Relaxed structures: Fm-3m Al(100) on Fm-3m LaSb(100)

13 cells of Al(100) on 5 of LaSb(100), with [05-1] along [01-3]; the film is strained by +1.9% and +1.9% in the plane and −1.9% along its normal. The learned potential PET-MAD placed the film on the substrate, for up to three pairs of terminations. DFT then relaxed up to 6 Å on each side of the interface, with the rest of the substrate held and the rest of the film rigid, and the same atoms of each slab alone.

The interface (Al78La20Sb20), relaxed in r2SCAN+rVV10:
118
Lattice="4.6235 9.2471 0 -9.2471 4.6235 0 0 0 35.84" pbc="T T F"
Sb -0.004 0.014 6.721
Sb -4.627 4.638 6.721
Sb -0.004 4.638 6.721
Sb -4.627 9.261 6.721
Sb -0.004 9.261 6.721
La -2.312 2.329 6.882
La -6.935 6.953 6.882
La -2.312 6.953 6.882
La 2.312 6.953 6.882
La -2.312 11.577 6.882
La 0.005 0.013 10.01
Sb -2.316 2.323 10.04
La -4.619 4.637 10.01
La 0.005 4.637 10.01
Sb -6.94 6.946 10.04
Sb -2.316 6.946 10.04
Sb 2.307 6.946 10.04
La -4.619 9.26 10.01
La 0.005 9.26 10.01
Sb -2.316 11.57 10.04
Sb 0 9.255 13.232
Sb -0.002 0.007 13.261
La -2.312 2.335 13.284
Sb -4.622 4.629 13.26
Sb 0.002 4.634 13.265
La -6.934 6.944 13.268
La -2.308 6.929 13.287
La 2.327 6.944 13.286
Sb -4.62 9.255 13.264
La -2.326 11.564 13.284
La 0.002 9.255 16.387
La -0.031 0.14 16.48
La -4.757 4.601 16.476
La 0.141 4.657 16.491
Sb -6.933 6.934 16.507
La -4.599 9.112 16.487
Sb -2.363 2.388 16.582
Sb -2.258 6.87 16.59
Sb 2.382 6.994 16.588
Sb -2.384 11.513 16.581
Al -2.186 1.363 19.218
Al 1.308 6.778 19.219
Al -2.528 7.911 19.222
Al -1.393 11.744 19.22
Al 0.288 2.834 19.309
Al -7.489 4.971 19.314
Al -5.003 6.446 19.3
Al -6.477 8.927 19.295
Al -3.607 3.939 19.405
Al -1.112 5.343 19.384
Al 3.879 8.193 19.391
Al -3.964 10.322 19.399
Al -0.04 9.259 19.527
Al -6.978 6.951 21.242
Al -0.21 0.896 21.3
Al -1.628 3.356 21.259
Al -5.551 4.473 21.301
Al 0.838 4.803 21.301
Al -3.084 5.921 21.26
Al -0.596 7.288 21.293
Al -4.504 8.377 21.302
Al 1.928 8.707 21.294
Al -2.013 9.812 21.295
Al -5.951 10.844 21.257
Al 0.51 11.23 21.294
Al -3.386 12.299 21.262
Al -2.177 1.419 23.234
Al 0.314 2.857 23.242
Al -3.591 3.939 23.238
Al -7.512 4.995 23.243
Al -1.122 5.335 23.237
Al -5.025 6.417 23.243
Al 1.362 6.77 23.234
Al -2.535 7.855 23.235
Al 3.882 8.182 23.238
Al -6.448 8.903 23.242
Al -0.043 9.26 23.247
Al -3.97 10.337 23.238
Al -1.449 11.752 23.235
Al -0.222 0.903 25.202
Al -1.645 3.392 25.202
Al -5.557 4.459 25.202
Al 0.845 4.815 25.202
Al -3.067 5.882 25.202
Al -6.979 6.949 25.202
Al -0.578 7.304 25.202
Al -4.49 8.371 25.202
Al 1.912 8.727 25.202
Al -2 9.794 25.202
Al -5.912 10.861 25.202
Al 0.489 11.217 25.202
Al -3.423 12.284 25.202
Al -2.179 1.435 27.183
Al 0.311 2.858 27.183
Al -3.601 3.925 27.183
Al -7.514 4.992 27.183
Al -1.112 5.347 27.183
Al -5.024 6.414 27.183
Al 1.378 6.77 27.183
Al -2.534 7.837 27.183
Al 3.867 8.192 27.183
Al -6.447 8.904 27.183
Al -0.045 9.259 27.183
Al -3.957 10.326 27.183
Al -1.468 11.749 27.183
Al -0.223 0.9 29.182
Al -1.645 3.39 29.182
Al -5.558 4.457 29.182
Al 0.844 4.813 29.182
Al -3.068 5.88 29.182
Al -6.98 6.947 29.182
Al -0.578 7.302 29.182
Al -4.491 8.369 29.182
Al 1.911 8.725 29.182
Al -2.001 9.792 29.182
Al -5.913 10.859 29.182
Al 0.489 11.215 29.182
Al -3.424 12.281 29.182

The strained slab of Fm-3m Al(100) alone (Al78), relaxed in r2SCAN+rVV10:
78
Lattice="4.6235 9.2471 0 -9.2471 4.6235 0 0 0 23.04" pbc="T T F"
Al -2.177 1.442 6.599
Al 0.313 2.865 6.6
Al -3.6 3.932 6.599
Al -7.512 4.999 6.599
Al -1.11 5.354 6.599
Al -5.022 6.421 6.599
Al 1.379 6.777 6.599
Al -2.533 7.844 6.599
Al 3.869 8.199 6.599
Al -6.445 8.911 6.599
Al -0.043 9.266 6.599
Al -3.955 10.334 6.599
Al -1.466 11.756 6.599
Al -0.221 0.909 8.583
Al -1.643 3.398 8.583
Al -5.556 4.465 8.583
Al 0.846 4.821 8.583
Al -3.066 5.888 8.583
Al -6.978 6.955 8.583
Al -0.577 7.311 8.583
Al -4.489 8.378 8.583
Al 1.913 8.733 8.583
Al -1.999 9.8 8.583
Al -5.911 10.867 8.583
Al 0.491 11.223 8.583
Al -3.422 12.29 8.583
Al -2.177 1.443 10.556
Al 0.313 2.866 10.556
Al -3.599 3.933 10.556
Al -7.512 5 10.556
Al -1.11 5.355 10.556
Al -5.022 6.422 10.556
Al 1.38 6.778 10.556
Al -2.532 7.845 10.556
Al 3.87 8.2 10.556
Al -6.444 8.912 10.556
Al -0.043 9.268 10.556
Al -3.955 10.335 10.556
Al -1.465 11.757 10.556
Al -0.221 0.91 12.513
Al -1.643 3.4 12.513
Al -5.555 4.467 12.513
Al 0.846 4.822 12.513
Al -3.066 5.889 12.513
Al -6.978 6.956 12.513
Al -0.576 7.312 12.513
Al -4.488 8.379 12.513
Al 1.913 8.735 12.513
Al -1.999 9.802 12.513
Al -5.911 10.869 12.513
Al 0.491 11.224 12.513
Al -3.421 12.291 12.513
Al -2.177 1.443 14.495
Al 0.312 2.865 14.495
Al -3.6 3.932 14.495
Al -7.512 4.999 14.495
Al -1.11 5.355 14.495
Al -5.023 6.422 14.495
Al 1.379 6.777 14.495
Al -2.533 7.844 14.495
Al 3.869 8.2 14.495
Al -6.445 8.911 14.495
Al -0.043 9.267 14.495
Al -3.956 10.334 14.495
Al -1.466 11.757 14.495
Al -0.221 0.908 16.493
Al -1.644 3.398 16.493
Al -5.556 4.465 16.493
Al 0.846 4.82 16.493
Al -3.067 5.887 16.493
Al -6.979 6.954 16.493
Al -0.577 7.31 16.493
Al -4.489 8.377 16.493
Al 1.913 8.733 16.493
Al -2 9.8 16.493
Al -5.912 10.867 16.493
Al 0.49 11.222 16.493
Al -3.422 12.289 16.493
